Relaxed structures: In0.5Ga0.5As0.9375Sb0.0625/Al0.75Ga0.25As0.5Sb0.5 on InP(001)

Each layer is strained to the substrate's lattice, and an alloy is one quasirandom cell.

A superlattice of the two layers (Al18As35Ga16In14Sb13), relaxed in r2SCAN:
96
Lattice="8.3226 0 0 0 8.3226 0 0 0 35.4657" pbc="T T T"
Ga 4.139 4.256 0.661
In 4.116 8.234 0.741
In 0.012 4.192 0.768
In 0.054 8.291 0.821
As 6.105 4.194 2.133
As 2.207 4.274 2.216
As 6.227 8.313 2.271
As 2.107 8.212 2.406
In 6.186 2.132 3.745
In 2.123 2.134 3.757
Ga 2.129 6.187 3.779
In 6.206 6.208 3.793
As 0.113 6.13 5.188
As 8.315 2.193 5.271
As 4.055 6.235 5.306
As 4.157 2.083 5.373
Ga 0.038 4.191 6.684
Ga 4.128 4.167 6.675
In 0.035 8.295 6.692
Ga 4.118 8.313 6.683
As 6.226 4.238 7.978
As 2.102 4.147 8.092
As 6.116 8.237 8.086
As 2.201 0.021 8.201
Ga 6.104 6.196 9.437
In 6.211 2.117 9.543
Ga 2.199 6.208 9.467
Ga 2.127 2.124 9.551
Sb 8.304 6.241 10.827
As 0.114 2.088 10.943
As 4.159 6.127 10.952
As 4.06 2.195 11.065
In 0.038 0.047 12.547
Ga 4.12 4.192 12.506
In 4.141 8.292 12.461
In 0.04 4.122 12.562
As 6.132 4.142 13.933
As 6.228 0.029 14.02
As 2.19 4.258 14.062
As 2.112 8.223 14.102
In 2.11 2.075 15.54
Ga 2.11 6.245 15.535
In 6.232 6.222 15.516
In 6.212 2.11 15.577
As 0.106 6.237 16.987
As 4.072 6.246 17.022
As 0.018 2.079 17.118
As 4.144 2.066 17.15
Al 0.109 4.197 18.388
Al 4.063 4.181 18.39
Al 0.024 8.28 18.416
Ga 4.143 8.29 18.44
As 2.094 4.192 19.839
As 2.084 8.295 19.817
As 6.241 8.271 19.786
Sb 6.24 4.194 19.862
Al 2.087 2.075 21.128
Ga 6.242 1.946 21.234
Al 2.157 6.254 21.235
Al 6.146 6.373 21.352
As 4.116 6.292 22.74
Sb 0.036 2.03 22.762
Sb 4.135 2.049 22.765
Sb 0.028 6.288 22.789
Ga 4.16 4.282 24.172
Al 8.315 4.153 24.292
Ga 4.064 8.218 24.283
Al 0.13 0.001 24.424
Sb 2.122 4.184 25.814
Sb 6.192 4.202 25.824
As 2.136 8.278 25.825
Sb 6.206 8.29 25.813
Al 2.197 1.954 27.239
Al 2.094 6.349 27.348
Al 6.1 2.074 27.357
Al 6.238 6.257 27.464
Sb 0.027 2.044 28.759
As 4.107 2.04 28.773
As 0.039 6.296 28.77
As 4.128 6.276 28.763
Al 4.05 4.163 30.064
Al 0.126 4.28 30.167
Ga 4.154 8.313 30.191
Al 0.001 8.22 30.314
As 2.128 4.204 31.584
Sb 6.212 4.179 31.565
As 2.13 8.284 31.622
As 6.185 8.285 31.629
Al 2.103 2.093 32.895
Ga 6.22 1.997 33.029
Al 2.215 6.233 33.029
Al 6.081 6.315 33.111
Sb 0.008 6.266 34.446
Sb 0.041 2.056 34.497
Sb 4.119 2.142 34.573
As 4.126 6.181 34.582
